Relaxed surfaces of VZr3Pd4Pb4 (P-43m)

Miller indices refer to the conventional cell with roughly a = 6.4 Å. A slab's termination, or an adsorbate's site, needn't be the most stable one. Unless it was free, the lattice is the bulk crystal's, which may come from another functional.

A (100) slab (16 Pb, 16 Pd, 4 V and 12 Zr atoms, net moment 7.1 μB), relaxed in r2SCAN with the first 20 atoms held:
48
Lattice="6.4055 0 0 0 12.8109 0 0 0 27.8109" pbc="T T F"
Pb 0 0 12.291
Zr 3.203 0 12.291
Zr 0 3.203 12.291
Pb 3.203 3.203 12.291
Pb 0 6.405 12.291
Zr 3.203 6.405 12.291
Zr 0 9.608 12.291
Pb 3.203 9.608 12.291
Pd 1.588 1.588 13.905
Pd 4.818 4.818 13.905
Pd 1.588 7.993 13.905
Pd 4.818 11.223 13.905
V 0 0 15.493
Pb 3.203 0 15.493
Pb 0 3.203 15.493
Zr 3.203 3.203 15.493
V 0 6.405 15.493
Pb 3.203 6.405 15.493
Pb 0 9.608 15.493
Zr 3.203 9.608 15.493
Pd 4.744 4.744 7.657
Pd 4.744 11.15 7.657
Pb 2.968 0.186 8.864
Pb 0.185 2.968 8.866
Pb 2.968 6.591 8.864
Pb 0.185 9.374 8.866
Zr 3.286 3.285 9.158
Zr 3.286 9.691 9.158
V 6.026 6.026 9.422
V 6.026 12.431 9.422
Pd 4.791 1.616 10.678
Pd 1.616 4.791 10.678
Pd 4.791 8.022 10.678
Pd 1.616 11.197 10.678
Pd 4.829 1.576 17.071
Pd 1.575 4.829 17.071
Pd 4.829 7.981 17.071
Pd 1.575 11.235 17.071
Zr 3.162 0.042 18.583
Zr 0.044 3.16 18.582
Zr 3.162 6.448 18.583
Zr 0.044 9.566 18.582
Pb 3.359 3.358 18.857
Pb 6.247 6.246 18.882
Pb 3.359 9.763 18.857
Pb 6.247 12.652 18.882
Pd 1.605 1.603 20.055
Pd 1.605 8.008 20.055

A (100) slab (8 Pb, 8 Pd, 2 V and 6 Zr atoms, net moment 4.1 μB), relaxed in r2SCAN with the first 12 atoms held:
24
Lattice="6.4055 0 0 0 6.4055 0 0 0 26.223" pbc="T T F"
Pb 0 0 10.703
Zr 3.203 0 10.703
Zr 0 3.203 10.703
Pb 3.203 3.203 10.703
Pd 4.818 1.588 12.318
Pd 1.588 4.818 12.318
V 0 0 13.905
Pb 3.203 0 13.905
Pb 0 3.203 13.905
Zr 3.203 3.203 13.905
Pd 1.588 1.588 15.493
Pd 4.818 4.818 15.493
Pb 3.367 0.073 7.232
Pb 6.333 3.038 7.232
Zr 3.25 3.155 7.5
V 1.44 4.966 8.75
Pd 1.691 1.618 9.079
Pd 4.788 4.714 9.079
Zr 3.202 0.001 17.061
Zr 6.404 3.203 17.061
Pb 6.404 0.001 17.172
Pb 3.202 3.204 17.177
Pd 4.804 1.601 18.608
Pd 1.599 4.806 18.607

A (110) slab (12 Pb, 12 Pd, 3 V and 9 Zr atoms, net moment 6.1 μB), relaxed in r2SCAN with the first 12 atoms held:
36
Lattice="6.4055 0 0 0 9.0587 0 0 0 26.3423" pbc="T T F"
Pb 0 2.265 12.048
Zr 3.203 2.265 12.048
Pd 1.588 4.529 12.029
Pb 0 6.794 12.048
Zr 3.203 6.794 12.048
Pd 1.588 0 12.067
V 0 0 14.313
Pb 3.203 0 14.313
Pd 4.818 2.246 14.313
Zr 0 4.529 14.313
Pb 3.203 4.529 14.313
Pd 4.818 6.813 14.313
Pb 6.172 2.302 7.185
Pb 6.172 6.756 7.185
Pd 1.557 0 7.594
Zr 3.086 2.32 7.667
Pd 1.536 4.529 7.726
Zr 3.086 6.739 7.667
Zr 0.027 0 9.732
Pb 3.228 0 9.798
Pd 4.816 2.262 9.764
Pb 3.256 4.529 9.84
V 6.374 4.529 9.802
Pd 4.816 6.797 9.764
Pb 0.028 2.264 16.53
Pb 0.028 6.794 16.53
Pd 1.579 0 16.57
Zr 3.221 2.223 16.635
Pd 1.641 4.529 16.616
Zr 3.221 6.836 16.635
V 6.139 4.529 18.46
Zr 6.316 0 18.674
Pd 4.765 2.222 18.755
Pd 4.765 6.836 18.755
Pb 3.232 4.529 18.958
Pb 2.962 0 19.173

A (210) slab (16 Pb, 16 Pd, 4 V and 12 Zr atoms, net moment 8.3 μB), relaxed in r2SCAN with the first 14 atoms held:
48
Lattice="6.4055 0 0 0 14.3231 0 0 0 26.4824" pbc="T T F"
Pd 1.588 2.154 11.785
Pd 4.818 9.328 11.809
Pb 0 4.297 12.519
Zr 3.203 4.297 12.519
V 0 11.458 12.519
Pb 3.203 11.458 12.519
Pd 4.818 13.589 13.229
Pd 1.588 6.439 13.253
Zr 0 1.432 13.951
Pb 3.203 1.432 13.951
Pb 0 8.594 13.951
Zr 3.203 8.594 13.951
Pd 1.588 10.748 14.65
Pd 4.818 3.599 14.674
Pd 4.449 10.875 7.631
Pb 2.711 13.047 7.931
Pb 6.339 5.69 8.025
Zr 3.238 5.605 8.376
Zr 6.102 12.742 8.493
Pd 4.653 0.676 9.018
Pd 1.688 7.74 8.994
Pb 2.965 2.881 9.412
Pb 6.352 9.85 9.456
Zr 3.124 10.084 9.721
V 6.147 2.801 9.864
Pd 4.78 4.995 10.391
Pd 1.461 12.117 10.427
Zr 3.152 14.298 11.009
Pb 6.37 0.038 11.102
Zr 0.038 7.143 11.064
Pb 3.257 7.172 11.129
Pb 3.213 5.724 15.348
V 6.343 5.772 15.365
Pb 0.081 12.886 15.409
Zr 3.181 12.866 15.385
Pd 1.616 0.83 16.098
Pd 4.741 7.909 16.088
V 4.885 0.731 16.329
Zr 3.095 2.952 16.818
Zr 6.337 9.967 16.766
Pb 3.163 10.138 17.008
Pb 6.322 2.933 17.148
Pd 1.48 5.152 17.381
Pd 4.7 12.368 17.409
Zr 2.964 7.244 18.032
Pb 3.17 0.161 18.493
Pb 6 6.938 18.555
Pd 1.293 9.136 18.839

A (111) slab (12 Pb, 12 Pd, 3 V and 9 Zr atoms, net moment 3.4 μB), relaxed in r2SCAN with the first 12 atoms held:
36
Lattice="9.0587 0 0 4.5294 7.8451 0 0 0 24.2455" pbc="T T F"
Pb 2.265 1.308 11.198
Pb 6.794 1.308 11.198
Pb 4.529 5.23 11.198
Pb 9.059 5.23 11.198
Pd 4.529 2.615 12.1
Pd 9.059 2.593 12.13
Pd 6.775 6.549 12.13
Pd 11.342 6.549 12.13
V 0 0 13.047
Zr 4.529 0 13.047
Zr 2.265 3.923 13.047
Zr 6.794 3.923 13.047
Pb 0 0 7.66
Pb 4.529 0.049 7.678
Pb 2.307 3.898 7.678
Pb 6.752 3.898 7.678
Pd 2.268 1.31 8.443
Pd 6.791 1.31 8.443
Pd 4.529 5.226 8.443
Pd 9.059 5.23 8.473
V 4.529 2.615 9.302
Zr 9.059 2.621 9.322
Zr 6.799 6.534 9.322
Zr 11.318 6.534 9.322
Pb 4.529 2.615 14.887
Pb 9.059 2.604 14.891
Pb 6.785 6.543 14.891
Pb 11.333 6.543 14.891
Pd 0 0 15.9
Pd 4.529 0.005 15.894
Pd 2.269 3.92 15.894
Pd 6.79 3.92 15.894
V 9.059 5.23 16.385
Zr 2.254 1.301 16.575
Zr 6.805 1.301 16.575
Zr 4.529 5.243 16.575

A (311) slab (24 Pb, 24 Pd, 6 V and 18 Zr atoms, net moment 11 μB), relaxed in r2SCAN with the first 32 atoms held:
72
Lattice="9.0587 0 0 4.5294 15.0222 0 0 0 26.1253" pbc="T T F"
Zr 4.529 2.731 10.9
V 9.059 2.731 10.9
Zr 6.794 10.242 10.9
Zr 11.323 10.242 10.9
Pd 9.059 5.44 11.379
Pd 4.529 5.474 11.363
Pd 6.813 12.979 11.395
Pd 11.304 12.979 11.395
Pb 2.265 0.683 11.866
Pb 6.794 0.683 11.866
Pb 4.529 8.194 11.866
Pb 9.059 8.194 11.866
Zr 2.265 6.145 12.831
Zr 6.794 6.145 12.831
Zr 4.529 13.657 12.831
V 9.059 13.657 12.831
Pd 4.529 1.343 13.31
Pd 9.059 1.377 13.294
Pd 6.775 8.882 13.326
Pd 11.342 8.882 13.326
Pb 4.529 4.097 13.797
Pb 9.059 4.097 13.797
Pb 6.794 11.608 13.797
Pb 11.323 11.608 13.797
Zr 2.265 2.048 14.763
Zr 6.794 2.048 14.763
V 4.529 9.56 14.763
Zr 9.059 9.56 14.763
Pd 4.529 12.268 15.241
Pd 9.059 12.302 15.225
Pd 2.246 4.785 15.258
Pd 6.813 4.785 15.258
Pd 9.059 13.74 7.617
Pd 4.529 13.773 7.638
Pd 2.219 6.197 7.691
Pd 6.84 6.197 7.691
Pb 4.529 1.426 7.929
Pb 9.059 1.451 8.049
Pb 6.747 8.853 7.974
Pb 11.371 8.853 7.974
V 4.529 6.815 8.991
Zr 9.059 6.791 8.974
Zr 6.813 14.346 9.009
Zr 11.305 14.346 9.009
Pd 2.268 1.972 9.48
Pd 6.79 1.972 9.48
Pd 4.529 9.517 9.465
Pd 9.059 9.453 9.466
Pb 2.269 4.69 9.918
Pb 6.789 4.69 9.918
Pb 4.529 12.228 9.888
Pb 9.059 12.201 9.9
Pb 6.821 7.524 15.731
Pb 11.296 7.524 15.731
Pb 4.529 14.989 15.9
Pb 9.059 14.996 15.881
V 4.529 2.785 16.629
Zr 6.802 12.974 16.634
Zr 11.315 12.974 16.634
Zr 9.059 2.933 16.719
Zr 4.529 5.647 16.742
V 9.059 5.704 16.703
Pd 2.28 1.081 17.128
Pd 6.779 1.081 17.128
Pd 4.529 8.373 17.139
Pd 9.059 8.365 17.242
Pb 9.059 11.238 17.848
Pb 4.529 11.242 17.869
Pb 2.344 3.927 18.114
Pb 6.715 3.927 18.114
Zr 6.771 9.332 18.173
Zr 11.346 9.332 18.173

A (310) slab (24 Pb, 24 Pd, 6 V and 18 Zr atoms, net moment 11.2 μB), relaxed in r2SCAN with the first 30 atoms held:
72
Lattice="6.4055 0 0 0 20.2559 0 0 0 27.1705" pbc="T T F"
Pd 4.818 4.034 11.551
Pb 0 9.115 11.56
Zr 3.203 9.115 11.56
Pd 4.818 14.196 11.568
Pb 0 19.243 11.56
Zr 3.203 19.243 11.56
Pd 1.588 1.021 12.555
Zr 0 6.077 12.572
Pb 3.203 6.077 12.572
Pd 1.588 11.132 12.589
V 0 16.205 12.572
Pb 3.203 16.205 12.572
Pb 0 3.038 13.585
Zr 3.203 3.038 13.585
Pd 4.818 8.119 13.594
Pb 0 13.166 13.585
Zr 3.203 13.166 13.585
Pd 4.818 18.213 13.577
Zr 0 0 14.598
Pb 3.203 0 14.598
Pd 1.588 5.055 14.615
V 0 10.128 14.598
Pb 3.203 10.128 14.598
Pd 1.588 15.2 14.581
Pd 4.818 2.043 15.619
Pb 0 7.09 15.611
Zr 3.203 7.09 15.611
Pd 4.818 12.137 15.602
Pb 0 17.217 15.611
Zr 3.203 17.217 15.611
Pb 6.234 11.178 7.167
Pd 4.473 16.286 7.646
Zr 3.143 10.845 7.665
Pb 3.459 7.846 8.346
Pb 2.767 18.422 8.27
Pd 1.673 12.954 8.557
Zr 6.154 18.017 8.742
Pd 1.439 3.204 8.756
V 1.155 9.453 9.028
Pb 6.201 5.295 9.334
Pb 6.374 15.027 9.316
Pd 4.855 10.139 9.517
Zr 3.081 5.044 9.605
Zr 3.136 15.208 9.593
Pd 4.723 20.139 9.595
Pb 3.185 1.994 10.444
Pd 1.644 7.11 10.526
Zr 0.065 12.13 10.52
V 6.299 2.007 10.605
Pb 3.285 12.138 10.58
Pd 1.499 17.131 10.59
Pb 3.204 4.047 16.595
V 6.337 4.095 16.61
Pd 1.546 9.141 16.587
Zr 0.035 14.143 16.592
Pd 1.599 19.343 16.629
Pb 3.289 14.237 16.727
V 4.881 19.241 16.882
Pd 4.691 6.134 17.6
Zr 3.163 11.101 17.568
Pd 4.704 16.419 17.572
Zr 3.086 1.086 17.652
Pb 6.356 11.148 17.745
Pb 6.321 1.054 17.983
Pd 1.506 3.197 18.535
Pd 1.628 13.12 18.536
Zr 6.26 8.068 18.561
Pb 2.909 8.09 18.866
Pb 3.151 18.354 18.923
Zr 2.961 5.214 19.459
Pd 4.654 10.035 19.535
Pb 6.195 5.102 19.802
